Relaxed point defects in K2ZnP2Cd (Pmmn)

Each is one defect in a periodic cell, named by the atoms that it adds and removes. Nearby atoms may have rearranged, and its site needn't be the most stable one. Unless it was free, the lattice is the bulk crystal's, which may come from another functional.

K in place of one P atom (Cd8K17P15Zn8, charge -4), relaxed in r2SCAN:
48
Lattice="-8.4258 0 -7.3493 -8.4258 0 7.3493 0 10.0814 -7.3493" pbc="T T T"
P -9.491 7.516 -11.821
Cd -7.35 8.404 -10.555
K -9.413 5.083 -9.218
K -10.03 9.958 -9.22
K -4.688 10.009 -9.232
Zn -7.356 2.578 -8.104
P -7.38 7.634 -7.977
P -11.618 7.453 -7.931
P -3.149 7.497 -7.929
P -9.356 2.585 -6.857
Zn -13.717 7.455 -6.784
Zn -9.468 7.585 -6.818
Zn -5.29 7.618 -6.824
K -7.449 0.063 -5.881
K -7.321 5.105 -5.741
K -11.404 4.873 -5.576
K -3.341 4.858 -5.567
P -13.688 7.376 -4.459
P -5.291 7.537 -4.489
P -9.476 7.709 -4.488
Cd -13.583 2.498 -4.368
Cd -5.803 2.272 -4.139
Cd -8.835 2.753 -4.047
Cd -3.194 7.421 -3.158
Cd -11.561 7.453 -3.166
Cd -7.395 7.482 -3.094
P -11.465 2.539 -3.033
P -3.192 2.643 -2.97
K -13.753 0.027 -1.899
K -5.26 4.932 -1.86
K -13.735 5.068 -1.905
K -9.604 5.028 -1.716
K -7.366 1.176 -1.486
Zn -11.71 2.474 -0.691
Zn -2.988 2.518 -0.634
P -7.385 7.699 -0.588
Zn -7.408 3.627 -0.071
P -13.757 2.578 0.421
P -9.656 2.196 0.478
P -5.083 2.23 0.468
Zn -9.498 7.465 0.572
K -11.875 0.084 1.828
K -7.369 0.065 1.792
K -2.891 0.122 1.856
K -7.43 5.253 2.339
Cd -9.574 2.532 2.972
P -7.367 2.532 4.258
K -9.425 0.053 5.454

K in place of one P atom (Cd8K17P15Zn8, charge +1, atomic moments summing to 0.5 μB), relaxed in r2SCAN:
48
Lattice="-8.4258 0 -7.3493 -8.4258 0 7.3493 0 10.0814 -7.3493" pbc="T T T"
K -7.335 9.993 -13.191
P -9.501 7.61 -11.777
Cd -7.386 7.804 -10.427
K -9.452 5.118 -9.234
K -13.763 10.048 -9.235
K -9.993 9.961 -9.18
K -4.678 9.872 -9.118
Zn -7.367 2.56 -8.098
P -3.124 7.425 -7.899
P -11.61 7.492 -7.903
P -7.371 7.859 -7.922
P -9.443 2.571 -6.956
Zn -13.677 7.518 -6.752
Zn -9.508 7.645 -6.799
Zn -5.245 7.622 -6.791
K -7.441 5.22 -5.844
K -11.468 4.975 -5.592
K -3.279 4.982 -5.57
K -7.38 9.967 -5.41
P -9.452 7.539 -4.47
P -5.28 7.568 -4.471
Cd -9.051 2.354 -4.379
Cd -5.798 2.818 -4.359
P -13.671 7.674 -4.414
Cd -13.613 2.568 -4.278
P -3.401 2.493 -3.053
P -11.413 2.625 -3.062
Cd -11.522 7.428 -3.115
Cd -7.363 7.425 -3.071
Cd -3.215 7.463 -3.11
K -7.258 1.166 -1.901
K -13.735 5.121 -1.856
K -9.386 10.019 -1.855
K -9.42 4.959 -1.806
K -5.252 5.014 -1.737
Zn -11.732 2.587 -0.776
Zn -3.019 2.575 -0.784
P -7.364 7.431 -0.541
P -13.74 2.527 0.414
P -9.585 2.469 0.514
P -5.17 2.475 0.513
Zn -7.379 2.746 0.498
Zn -9.488 7.483 0.59
K -11.718 0.072 1.794
K -3.031 0.05 1.808
K -7.36 5.321 2.06
Cd -9.61 2.509 3.087
P -7.394 2.563 4.284

K in place of one P atom (Cd8K17P15Zn8, charge +3, atomic moments summing to 0.5 μB), relaxed in r2SCAN:
48
Lattice="-8.4258 0 -7.3493 -8.4258 0 7.3493 0 10.0814 -7.3493" pbc="T T T"
K -7.362 10.037 -13.159
P -9.481 7.757 -11.76
Cd -7.374 7.785 -10.392
K -9.435 5.146 -9.208
K -13.732 9.975 -9.218
K -9.801 9.87 -9.028
K -4.963 9.9 -9.048
Zn -7.323 2.544 -8.117
P -11.606 7.499 -7.883
P -3.145 7.501 -7.884
P -7.379 7.696 -7.884
P -9.413 2.51 -7.042
Zn -9.494 7.521 -6.751
Zn -5.271 7.522 -6.762
Zn -13.701 7.565 -6.754
K -7.373 5.085 -5.731
K -3.088 5.147 -5.587
K -11.672 5.171 -5.589
K -3.222 9.941 -5.578
K -11.556 9.977 -5.568
K -7.378 9.849 -5.413
Cd -9.765 2.571 -4.659
Cd -5.103 2.602 -4.568
P -9.47 7.407 -4.427
P -5.275 7.406 -4.434
P -13.692 7.742 -4.415
Cd -13.638 2.518 -4.286
Cd -7.37 7.396 -3.051
Cd -11.57 7.521 -3.08
Cd -3.184 7.509 -3.081
P -11.488 2.483 -2.952
P -3.239 2.466 -2.958
K -7.46 1.829 -2.359
K -13.727 5.149 -1.861
K -9.427 9.97 -1.871
K -9.553 5.115 -1.757
K -5.186 5.088 -1.761
Zn -3.089 2.546 -0.678
Zn -11.598 2.555 -0.661
P -7.373 7.459 -0.531
P -13.687 2.53 0.339
P -9.547 2.492 0.541
P -5.141 2.479 0.537
Zn -7.342 2.636 0.462
Zn -9.479 7.569 0.598
K -7.383 5.341 2.016
Cd -9.523 2.515 3.076
P -7.363 2.55 4.306

K in place of one P atom (Cd8K17P15Zn8, charge -1, atomic moments summing to 0.5 μB), loosely relaxed in r2SCAN:
48
Lattice="-8.4258 0 -7.3493 -8.4258 0 7.3493 0 10.0814 -7.3493" pbc="T T T"
K -7.328 10.038 -13.156
P -9.508 7.533 -11.802
Cd -7.402 7.79 -10.444
K -9.499 5.03 -9.224
K -4.696 9.918 -9.218
K -10.052 9.953 -9.225
Zn -7.366 2.574 -8.064
P -11.62 7.486 -7.908
P -3.123 7.473 -7.917
P -7.376 7.8 -7.934
P -9.418 2.601 -6.894
Zn -13.707 7.55 -6.774
Zn -9.508 7.665 -6.809
Zn -5.242 7.663 -6.812
K -7.411 5.204 -5.804
K -11.473 4.93 -5.597
K -3.27 4.934 -5.584
P -9.453 7.589 -4.485
P -5.284 7.605 -4.492
P -13.679 7.627 -4.434
Cd -8.988 2.315 -4.273
Cd -13.574 2.508 -4.33
Cd -5.831 2.707 -4.248
Cd -11.526 7.431 -3.132
Cd -3.225 7.446 -3.124
Cd -7.365 7.534 -3.09
P -11.411 2.642 -2.994
P -3.351 2.557 -2.984
K -13.754 0.062 -1.882
K -13.687 5.044 -1.842
K -9.468 5.026 -1.827
K -5.236 5.047 -1.769
K -7.348 1.076 -1.598
Zn -11.625 2.528 -0.633
Zn -3.113 2.523 -0.632
P -7.364 7.661 -0.573
Zn -7.372 3.477 -0.159
P -9.559 2.266 0.505
P -5.181 2.269 0.506
P -13.746 2.561 0.456
Zn -9.462 7.517 0.56
K -11.757 0.084 1.805
K -7.366 0.088 1.834
K -2.97 0.061 1.818
K -7.355 5.22 2.142
Cd -9.604 2.461 3.026
P -7.377 2.581 4.3
K -9.41 0.042 5.505

K in place of one P atom (Cd8K17P15Zn8, charge -3, atomic moments summing to 0.5 μB), relaxed in r2SCAN:
48
Lattice="-8.4258 0 -7.3493 -8.4258 0 7.3493 0 10.0814 -7.3493" pbc="T T T"
P -9.507 7.459 -11.82
Cd -7.369 8.329 -10.564
K -9.433 5.079 -9.229
K -10.001 9.952 -9.218
K -4.724 9.966 -9.236
Zn -7.364 2.574 -8.087
P -7.373 7.687 -7.98
P -11.61 7.467 -7.924
P -3.13 7.491 -7.931
P -9.39 2.582 -6.885
Zn -13.707 7.48 -6.783
Zn -9.464 7.628 -6.821
Zn -5.272 7.662 -6.836
K -7.387 0.024 -5.906
K -7.366 5.164 -5.769
K -11.432 4.897 -5.596
K -3.308 4.892 -5.569
P -13.673 7.417 -4.458
P -5.279 7.587 -4.507
P -9.461 7.66 -4.488
Cd -13.574 2.514 -4.335
Cd -8.886 2.512 -4.192
Cd -5.832 2.481 -4.211
Cd -11.545 7.425 -3.158
Cd -3.208 7.427 -3.146
Cd -7.369 7.515 -3.107
P -11.441 2.586 -3.006
P -3.277 2.606 -2.969
K -13.732 0.035 -1.896
K -13.728 5.085 -1.875
K -9.516 5.01 -1.795
K -5.274 4.975 -1.785
K -7.355 1.237 -1.552
Zn -11.665 2.498 -0.655
Zn -3.062 2.515 -0.624
P -7.37 7.679 -0.598
Zn -7.428 3.579 0.001
P -13.754 2.569 0.434
P -9.63 2.193 0.515
P -5.126 2.235 0.507
Zn -9.48 7.464 0.569
K -11.856 0.064 1.832
K -7.36 0.071 1.796
K -2.907 0.085 1.851
K -7.394 5.247 2.35
Cd -9.601 2.462 3.022
P -7.375 2.531 4.285
K -9.443 0.018 5.488

K in place of one Zn atom (Cd8K17P16Zn7, charge -1), loosely relaxed in r2SCAN:
48
Lattice="-8.4258 0 -7.3493 -8.4258 0 7.3493 0 10.0814 -7.3493" pbc="T T T"
K -7.369 10.062 -12.972
P -9.45 7.558 -11.769
Cd -7.373 7.641 -10.344
K -13.682 10.069 -9.169
K -9.479 4.988 -9.123
Zn -7.366 2.503 -8.005
P -11.58 7.511 -7.872
P -3.161 7.509 -7.873
P -7.371 7.547 -7.841
P -9.429 2.499 -6.907
Zn -13.698 7.456 -6.759
Zn -9.487 7.571 -6.736
Zn -5.262 7.57 -6.737
K -11.574 4.969 -5.568
K -7.369 4.972 -5.576
K -3.166 4.973 -5.57
K -11.655 10.044 -5.555
K -3.085 10.043 -5.548
Cd -9.469 2.47 -4.396
Cd -5.263 2.467 -4.396
P -13.717 7.552 -4.42
P -9.495 7.562 -4.406
P -5.243 7.551 -4.407
Cd -13.609 2.459 -4.256
P -7.368 2.386 -3.131
Cd -7.372 7.488 -3.075
Cd -11.633 7.598 -3.054
Cd -3.112 7.597 -3.052
P -11.532 2.515 -2.903
P -3.207 2.507 -2.902
K -9.712 5.035 -1.975
K -5.03 5.036 -1.984
K -13.692 4.989 -1.776
K -9.48 10.07 -1.817
K -9.374 0.171 -1.732
K -5.363 0.168 -1.733
Zn -11.636 2.467 -0.568
Zn -3.1 2.465 -0.564
K -7.365 3.77 -0.519
P -7.37 7.315 -0.532
P -13.733 2.49 0.44
P -9.694 2.339 0.63
P -5.044 2.329 0.634
Zn -9.477 7.457 0.591
K -7.371 0.12 1.717
K -7.377 5.068 2.195
Cd -9.554 2.46 3.093
P -7.372 2.505 4.376

One interstitial Zn atom (Cd16K32P32Zn17, charge +2), relaxed in r2SCAN:
97
Lattice="0 0 14.6986 -8.4258 10.0814 7.3493 -8.4258 -10.0814 7.3493" pbc="T T T"
Cd -3.159 -2.521 4.185
P -3.161 2.524 4.396
K -5.278 -5.088 5.528
K -5.28 0.053 5.522
K -1.039 0.052 5.522
K -5.252 5.018 5.546
Zn -7.373 -7.568 6.746
Zn -7.373 2.535 6.749
Zn -3.159 2.573 6.717
P -7.438 -2.517 6.788
P -3.158 -2.513 6.806
P -7.387 7.561 6.838
Zn -5.411 -2.508 7.856
P -5.271 2.566 7.862
K -7.385 -5.074 9.136
Zn -3.159 -2.541 9.149
K -7.391 0.039 9.138
K -7.374 5.045 9.134
K -3.16 0.423 9.153
P -5.252 -2.514 10.247
P -9.471 -2.52 10.264
P -9.446 7.563 10.293
Cd -9.479 -7.556 10.384
Cd -9.48 2.521 10.384
Cd -5.296 2.591 10.407
Cd -11.584 -2.519 11.638
Cd -7.339 7.563 11.621
Cd -7.434 -2.522 11.692
P -11.586 2.52 11.746
P -7.387 -7.552 11.765
Cd -3.159 -2.511 11.831
P -7.387 2.519 11.763
P -3.161 2.54 11.754
K -9.491 -5.064 12.896
K -5.278 -5.101 12.909
K -13.681 0.025 12.893
K -9.489 0.025 12.894
K -5.283 0.063 12.911
K -1.036 0.065 12.912
K -9.467 4.994 12.877
K -5.254 5.029 12.898
Zn -7.37 -7.548 14.098
Zn -11.585 2.466 14.066
Zn -7.368 2.513 14.095
Zn -3.158 2.539 14.087
P -7.304 7.563 14.137
P -11.585 -2.519 14.153
P -7.359 -2.521 14.187
P -3.16 -2.519 14.262
P -9.473 -7.515 15.212
P -13.698 2.471 15.212
P -9.471 2.472 15.211
P -5.264 2.528 15.209
Zn -9.332 7.572 15.204
Zn -13.676 -2.519 15.276
Zn -9.495 -2.52 15.278
Zn -5.284 -2.52 15.316
K -11.586 -5.02 16.485
K -7.371 -5.037 16.483
K -15.801 -0.003 16.481
K -11.585 -0.022 16.485
K -7.367 -0.002 16.482
K -3.159 0.041 16.486
K -11.585 4.598 16.504
K -7.358 5.008 16.486
P -13.684 -2.519 17.605
P -9.484 -2.52 17.606
P -5.296 -2.519 17.642
P -9.491 7.565 17.595
Cd -5.267 2.526 17.733
Cd -9.45 -7.49 17.756
Cd -13.724 2.446 17.758
Cd -9.447 2.447 17.757
Cd -11.585 -2.519 18.979
Cd -7.404 -2.519 18.97
Cd -7.309 7.56 19.04
P -7.359 -7.562 19.113
P -11.586 2.495 19.103
P -7.359 2.529 19.115
K -9.489 -5.052 20.247
K -13.682 0.013 20.25
K -9.489 0.013 20.25
K -9.466 4.982 20.258
Zn -11.585 2.504 21.436
P -11.584 -2.519 21.509
P -9.478 -7.552 22.558
Zn -13.656 -2.519 22.643
Zn -9.513 -2.519 22.643
P -13.691 2.516 22.558
P -9.48 2.518 22.558
Zn -9.461 7.562 22.666
K -11.585 -5.053 23.837
K -15.78 0.038 23.836
K -11.585 0.015 23.838
K -11.586 5.003 23.834
P -13.697 -2.518 24.961
Cd -13.692 2.521 25.082

One interstitial Cd atom (Cd17K32P32Zn16, charge +2), relaxed in r2SCAN:
97
Lattice="0 0 14.6986 -8.4258 10.0814 7.3493 -8.4258 -10.0814 7.3493" pbc="T T T"
Cd -3.168 -2.527 4.315
P -3.186 2.508 4.412
K -5.299 -5.041 5.519
K -5.217 -0.023 5.599
K -1.053 -0.015 5.565
K -5.269 5.005 5.558
Zn -7.384 -7.559 6.746
Zn -3.159 2.496 6.746
P -3.163 -2.504 6.842
Zn -7.398 2.475 6.765
P -7.378 7.541 6.846
P -7.384 -2.625 6.887
P -5.281 2.518 7.841
Zn -5.267 -2.552 7.971
K -7.345 -5.101 9.198
K -3.136 -0.043 9.167
K -7.361 5.05 9.18
K -7.279 -0.042 9.29
P -9.478 -2.543 10.35
P -5.261 -2.539 10.312
P -9.478 7.534 10.313
Cd -9.48 -7.568 10.407
Cd -5.253 2.528 10.377
Cd -9.48 2.551 10.419
Cd -11.596 -2.572 11.683
Cd -7.358 -2.573 11.683
Cd -3.148 -2.562 11.664
P -11.602 2.483 11.742
P -7.357 2.485 11.742
Cd -7.363 7.553 11.665
P -7.347 -7.57 11.761
P -3.158 2.521 11.753
K -9.48 -5.074 12.918
K -5.26 -5.077 12.908
K -13.74 -0.002 12.87
K -9.478 0.032 12.852
K -5.218 -0.002 12.868
K -1.053 -0.01 12.92
K -5.232 5.042 12.87
K -9.479 5.066 12.863
Zn -7.371 -7.584 14.095
Zn -3.147 2.523 14.095
Zn -11.615 2.572 14.053
Zn -7.341 2.575 14.053
P -11.589 -2.576 14.206
P -7.367 -2.577 14.205
P -3.152 -2.54 14.195
P -7.367 7.578 14.192
P -9.479 2.614 15.133
P -9.478 -7.562 15.218
P -13.696 2.55 15.214
P -5.261 2.55 15.213
Zn -13.716 -2.551 15.313
Zn -5.241 -2.55 15.312
Zn -9.478 -2.405 15.255
Zn -9.479 7.52 15.308
K -11.833 -0.012 16.23
K -7.125 -0.011 16.228
K -11.705 5.115 16.399
K -7.253 5.116 16.4
K -11.597 -5.031 16.51
K -7.362 -5.029 16.51
K -15.845 -0.03 16.506
K -3.112 -0.03 16.505
P -13.676 -2.524 17.649
P -5.28 -2.52 17.648
Cd -9.481 2.981 17.584
P -9.477 7.375 17.644
Cd -9.48 -7.576 17.745
P -9.479 -2.073 17.661
Cd -13.657 2.414 17.756
Cd -5.302 2.413 17.756
Cd -9.475 0.355 18.381
Cd -7.382 7.521 19.014
P -7.375 -7.561 19.102
Cd -11.608 -2.407 19.062
Cd -7.348 -2.407 19.061
P -11.448 2.145 19.082
P -7.51 2.147 19.083
K -9.478 -5.075 20.278
K -13.742 -0.022 20.298
K -9.478 5.074 20.315
K -9.478 -0.145 21.257
Zn -11.559 2.475 21.462
P -11.571 -2.624 21.587
P -13.676 2.519 22.54
P -9.478 -7.574 22.57
P -9.479 2.686 22.598
Zn -13.69 -2.55 22.67
Zn -9.479 7.528 22.685
Zn -9.478 -2.72 22.761
K -11.613 -5.101 23.896
K -15.822 -0.041 23.868
K -11.598 5.051 23.88
K -11.678 -0.043 23.988
P -13.695 -2.539 25.011
Cd -13.707 2.527 25.077

P in place of one Zn atom (Cd16K32P33Zn15, charge +2, atomic moments summing to 0.5 μB), relaxed in r2SCAN:
96
Lattice="0 0 14.6986 -8.4258 10.0814 7.3493 -8.4258 -10.0814 7.3493" pbc="T T T"
Cd -3.158 -2.518 4.302
P -3.17 2.538 4.398
K -5.277 -0.021 5.532
K -5.281 5.066 5.533
K -5.265 -5.008 5.563
K -1.053 -0.062 5.554
Zn -7.373 2.519 6.722
Zn -3.209 2.522 6.68
Zn -7.376 -7.558 6.783
P -7.367 -2.493 6.829
P -3.154 -2.498 6.83
P -7.367 7.536 6.828
Zn -5.259 -2.505 7.949
P -5.242 2.52 7.887
K -7.371 -4.97 9.105
K -3.181 -0.05 9.173
K -7.371 -0.026 9.16
K -7.371 5.067 9.159
P -9.476 -2.543 10.285
P -5.263 -2.546 10.285
P -9.477 7.573 10.284
Cd -9.517 -7.556 10.416
Cd -9.479 2.521 10.418
Cd -5.268 2.521 10.418
Cd -7.37 -2.515 11.649
Cd -7.37 7.557 11.648
Cd -11.586 -2.523 11.651
Cd -3.155 -2.524 11.651
P -11.618 2.521 11.738
P -3.13 2.523 11.737
P -7.374 2.52 11.759
P -7.374 -7.659 11.943
K -9.486 -4.974 12.903
K -5.258 -4.974 12.902
K -13.694 -0.031 12.91
K -9.479 -0.016 12.903
K -5.267 -0.016 12.903
K -1.052 -0.03 12.909
K -9.477 5.059 12.903
K -5.267 5.059 12.904
P -7.375 -7.326 14.098
Zn -11.613 2.52 14.097
Zn -7.376 2.52 14.087
Zn -3.136 2.52 14.096
P -11.579 -2.54 14.181
P -7.366 -2.522 14.179
P -3.154 -2.539 14.18
P -7.367 7.568 14.178
P -9.351 -7.641 15.16
P -9.494 2.521 15.192
P -5.256 2.519 15.191
Zn -13.685 -2.536 15.299
Zn -9.473 -2.523 15.303
Zn -5.257 -2.525 15.303
P -13.725 2.519 15.254
Zn -9.474 7.571 15.301
K -11.604 -4.998 16.52
K -7.371 -4.955 16.509
K -15.797 -0.076 16.459
K -11.572 -0.044 16.483
K -7.371 -0.032 16.483
K -3.17 -0.045 16.482
K -11.571 5.087 16.481
K -7.371 5.08 16.48
P -13.688 -2.503 17.634
P -9.476 -2.536 17.635
P -5.262 -2.539 17.635
P -9.476 7.577 17.634
Cd -9.465 2.526 17.712
Cd -5.283 2.525 17.711
Cd -9.428 -7.557 17.771
Cd -13.657 2.525 17.764
Cd -11.582 -2.517 19.001
Cd -7.37 -2.516 19.001
Cd -7.37 7.562 18.998
P -11.579 2.537 19.097
P -7.373 2.52 19.102
P -7.373 -7.552 19.152
K -9.466 -0.02 20.23
K -9.462 5.065 20.232
K -9.479 -5.007 20.261
K -13.691 -0.062 20.253
Zn -11.539 2.522 21.378
P -11.578 -2.499 21.529
P -13.825 2.441 22.509
P -9.451 -7.562 22.604
Zn -13.683 -2.509 22.65
Zn -9.471 -2.504 22.647
P -9.506 2.52 22.586
Zn -9.472 7.544 22.647
K -11.598 -4.994 23.829
K -15.798 -0.07 23.839
K -11.561 -0.051 23.871
K -11.563 5.084 23.869
P -13.689 -2.499 24.983
Cd -13.744 2.524 25.12

Cd in place of one P atom (Cd17K32P31Zn16, charge +3), relaxed in r2SCAN:
96
Lattice="0 0 14.6986 -8.4258 10.0814 7.3493 -8.4258 -10.0814 7.3493" pbc="T T T"
Cd -3.164 -2.505 4.314
P -3.154 2.528 4.476
K -5.249 -4.981 5.549
K -1.168 -0.084 5.63
K -5.288 -0.012 5.567
K -5.287 5.058 5.569
Zn -7.371 -7.56 6.69
P -7.371 -2.482 6.844
P -3.159 -2.492 6.845
Zn -7.371 2.523 6.773
Zn -3.207 2.522 6.807
P -7.37 7.527 6.844
P -5.273 2.521 7.898
Zn -5.264 -2.504 7.962
K -7.372 -4.966 9.028
K -7.373 -0.035 9.186
K -3.189 -0.045 9.202
K -7.373 5.08 9.185
Cd -9.795 -7.561 10.187
P -9.477 -2.596 10.301
P -5.265 -2.595 10.299
P -9.477 7.639 10.3
Cd -9.464 2.522 10.427
Cd -5.281 2.523 10.427
Cd -7.371 -2.582 11.661
Cd -11.589 -2.533 11.664
Cd -3.154 -2.533 11.663
Cd -7.371 7.627 11.661
P -11.572 2.521 11.782
P -7.374 2.524 11.792
P -3.172 2.523 11.78
Cd -7.372 -7.564 11.886
K -13.675 -0.056 12.899
K -1.069 -0.057 12.897
K -9.461 -0.034 12.908
K -5.283 -0.034 12.906
K -9.462 5.079 12.907
K -5.281 5.079 12.907
K -9.592 -4.952 12.982
K -5.152 -4.956 12.983
Zn -11.545 2.521 14.11
Zn -7.371 2.524 14.115
Zn -3.201 2.521 14.108
P -7.371 -2.579 14.192
P -11.584 -2.542 14.195
P -3.157 -2.543 14.194
P -7.371 7.625 14.191
Zn -7.373 -7.561 14.625
P -13.722 2.522 15.129
P -9.483 2.523 15.229
P -5.261 2.52 15.231
P -9.527 -7.56 15.27
Zn -13.689 -2.529 15.314
Zn -9.471 -2.54 15.321
Zn -5.27 -2.54 15.32
Zn -9.472 7.587 15.321
K -15.796 -0.072 16.377
K -11.514 -0.111 16.46
K -3.227 -0.111 16.456
K -7.371 -0.046 16.497
K -7.371 5.09 16.496
K -11.517 5.155 16.457
K -11.614 -4.991 16.551
K -7.371 -4.934 16.613
Cd -13.378 2.521 17.54
P -9.474 -2.521 17.653
P -5.266 -2.518 17.652
P -13.69 -2.442 17.65
Cd -9.45 2.522 17.746
Cd -5.296 2.522 17.746
P -9.475 7.561 17.653
Cd -9.499 -7.559 17.83
Cd -11.578 -2.506 19.013
Cd -7.371 -2.492 19.021
Cd -7.371 7.535 19.021
P -7.374 -7.558 19.091
P -7.374 2.522 19.149
P -11.591 2.52 19.178
K -9.494 -4.983 20.249
K -13.574 -0.085 20.333
K -9.456 -0.013 20.268
K -9.457 5.056 20.267
P -11.582 -2.496 21.544
Zn -11.538 2.521 21.508
P -9.449 -7.563 22.475
P -13.645 2.521 22.62
P -9.47 2.522 22.597
Zn -13.695 -2.496 22.671
Zn -9.478 -2.507 22.663
Zn -9.478 7.553 22.662
K -11.654 -4.928 23.808
K -11.554 -0.048 23.9
K -11.555 5.091 23.898
K -15.796 -0.104 23.964
P -13.692 -2.519 25.003
Cd -13.672 2.522 25.18

Cd in place of one K atom (Cd17K31P32Zn16, charge +1), relaxed in r2SCAN:
96
Lattice="0 0 14.6986 -8.4258 10.0814 7.3493 -8.4258 -10.0814 7.3493" pbc="T T T"
Cd -3.181 -2.405 4.313
P -3.129 2.525 4.401
K -5.24 5.043 5.515
K -5.279 -5.044 5.565
K -5.284 0.08 5.565
K -1.02 0.09 5.56
Zn -7.372 2.579 6.749
Zn -3.158 2.561 6.737
Zn -7.372 -7.619 6.786
P -7.372 -2.489 6.814
P -3.151 -2.488 6.821
P -7.372 7.646 6.849
Zn -5.271 -2.482 7.933
P -5.264 2.591 7.871
K -7.372 -5.033 9.147
K -7.372 0.043 9.138
K -3.161 0.049 9.141
K -7.372 5.052 9.143
P -9.437 7.773 10.243
P -9.471 -2.478 10.262
P -5.272 -2.477 10.262
Cd -9.413 -7.638 10.38
Cd -9.481 2.569 10.399
Cd -5.264 2.569 10.4
Cd -11.566 -2.483 11.622
Cd -7.371 -2.488 11.636
Cd -3.177 -2.483 11.622
Cd -7.372 7.567 11.739
P -7.372 -7.468 11.802
P -11.585 2.578 11.767
P -7.372 2.608 11.766
P -3.159 2.577 11.767
K -9.473 -5.036 12.879
K -5.27 -5.036 12.878
K -13.676 0.063 12.907
K -9.465 0.061 12.887
K -5.278 0.061 12.888
K -1.068 0.064 12.906
K -9.507 5.036 12.942
K -5.238 5.036 12.942
Zn -7.372 -7.506 14.127
Zn -11.581 2.541 14.102
Zn -3.163 2.543 14.102
Zn -7.372 2.562 14.104
P -11.555 -2.502 14.15
P -7.372 -2.477 14.166
P -3.189 -2.503 14.15
P -7.372 7.579 14.223
P -9.485 -7.516 15.228
Zn -13.609 -2.499 15.244
P -13.694 2.486 15.219
P -5.267 2.55 15.225
P -9.479 2.551 15.225
Zn -9.465 -2.48 15.291
Zn -5.28 -2.48 15.291
Zn -9.491 7.598 15.307
K -11.552 -5.019 16.496
K -7.372 -5.011 16.497
Cd -15.798 -0.882 16.454
K -7.372 0.043 16.497
K -11.587 0.062 16.471
K -3.157 0.064 16.47
K -11.62 5.042 16.511
K -7.371 5.054 16.512
P -9.488 -2.496 17.622
P -5.254 -2.493 17.622
P -13.733 -2.313 17.593
P -9.484 7.588 17.635
Cd -13.757 2.443 17.73
Cd -9.47 -7.532 17.76
Cd -9.491 2.541 17.758
Cd -5.253 2.541 17.758
Cd -7.371 -2.492 18.992
Cd -11.562 -2.407 19.01
Cd -7.371 7.653 18.954
P -7.372 -7.559 19.135
P -11.615 2.523 19.1
P -7.372 2.58 19.114
K -9.504 5.043 20.213
K -9.462 -5.043 20.265
K -13.725 0.089 20.258
K -9.46 0.08 20.263
Zn -11.587 2.561 21.436
P -11.592 -2.488 21.519
P -9.478 -7.593 22.567
Zn -9.473 -2.482 22.632
P -13.686 2.565 22.578
P -9.481 2.591 22.569
Zn -9.563 7.583 22.593
Zn -13.678 -2.482 22.655
K -11.582 0.049 23.84
K -15.798 0.062 23.842
K -11.617 5.062 23.847
K -11.549 -5.04 23.862
P -13.684 -2.49 24.984
Cd -13.7 2.549 25.109

One Zn vacancy (Cd16K32P32Zn15, charge -2), relaxed in r2SCAN:
95
Lattice="0 0 14.6986 -8.4258 10.0814 7.3493 -8.4258 -10.0814 7.3493" pbc="T T T"
Cd -3.133 -2.485 4.316
P -3.146 2.521 4.45
K -5.251 -5.067 5.525
K -5.252 0.024 5.58
K -5.25 5.018 5.579
K -0.923 0.239 5.655
Zn -7.37 -7.561 6.705
P -7.375 -2.525 6.823
P -3.158 -2.515 6.841
Zn -7.372 2.522 6.775
Zn -3.21 2.52 6.843
P -7.376 7.566 6.823
Zn -5.273 -2.528 7.95
P -5.332 2.521 7.892
K -7.372 -5.075 9.139
K -7.373 -0.013 9.166
K -3.18 0.013 9.167
K -7.373 5.054 9.165
P -9.467 -2.519 10.286
P -5.279 -2.518 10.285
P -9.468 7.559 10.286
Cd -9.443 -7.561 10.36
Cd -9.463 2.52 10.412
Cd -5.283 2.52 10.412
P -7.373 -7.561 11.698
Cd -11.559 -2.555 11.665
Cd -7.372 -2.585 11.669
Cd -3.186 -2.555 11.664
Cd -7.372 7.626 11.669
P -11.523 2.52 11.829
P -7.372 2.52 11.81
P -3.221 2.52 11.828
K -13.677 0.028 12.874
K -9.464 -0.002 12.928
K -5.281 -0.002 12.926
K -1.068 0.027 12.874
K -9.463 5.043 12.926
K -5.28 5.043 12.926
K -9.348 -5.279 13.004
K -5.397 -5.279 13.005
Zn -11.548 2.52 14.131
Zn -7.371 2.52 14.139
Zn -3.196 2.52 14.13
P -11.584 -2.524 14.19
P -7.373 -2.546 14.199
P -3.164 -2.524 14.188
P -7.373 7.586 14.199
P -13.665 2.521 15.175
P -9.615 -7.561 15.295
Zn -9.48 -2.558 15.315
Zn -5.268 -2.558 15.315
Zn -13.699 -2.513 15.299
P -9.462 2.521 15.266
P -5.283 2.52 15.265
Zn -9.479 7.599 15.315
K -7.372 -5.287 16.338
K -11.607 -5.052 16.516
K -15.798 0.034 16.489
K -11.604 0.009 16.525
K -7.372 -0.014 16.53
K -3.142 0.009 16.525
K -11.604 5.033 16.523
K -7.373 5.055 16.528
P -13.705 -2.52 17.634
P -9.492 -2.536 17.645
P -5.254 -2.536 17.645
P -9.492 7.575 17.645
Cd -13.729 2.521 17.711
Cd -9.566 -7.561 17.773
Cd -9.495 2.521 17.799
Cd -5.251 2.521 17.799
Cd -7.373 -2.562 18.978
Cd -11.612 -2.485 19.014
Cd -7.372 7.602 18.978
P -7.372 -7.561 19.078
P -11.601 2.521 19.15
P -7.372 2.522 19.142
K -9.493 -5.068 20.223
K -9.495 0.025 20.278
K -9.494 5.017 20.277
K -13.822 0.239 20.353
P -11.589 -2.515 21.538
Zn -11.536 2.521 21.543
P -9.505 -7.561 22.524
Zn -9.479 -2.528 22.65
P -13.557 2.52 22.645
P -9.413 2.521 22.592
Zn -9.48 7.568 22.649
Zn -13.694 -2.483 22.664
K -15.799 0.247 23.687
K -11.569 -5.049 23.873
K -11.566 0.012 23.866
K -11.566 5.028 23.866
P -13.68 -2.506 24.994
Cd -13.605 2.52 25.124
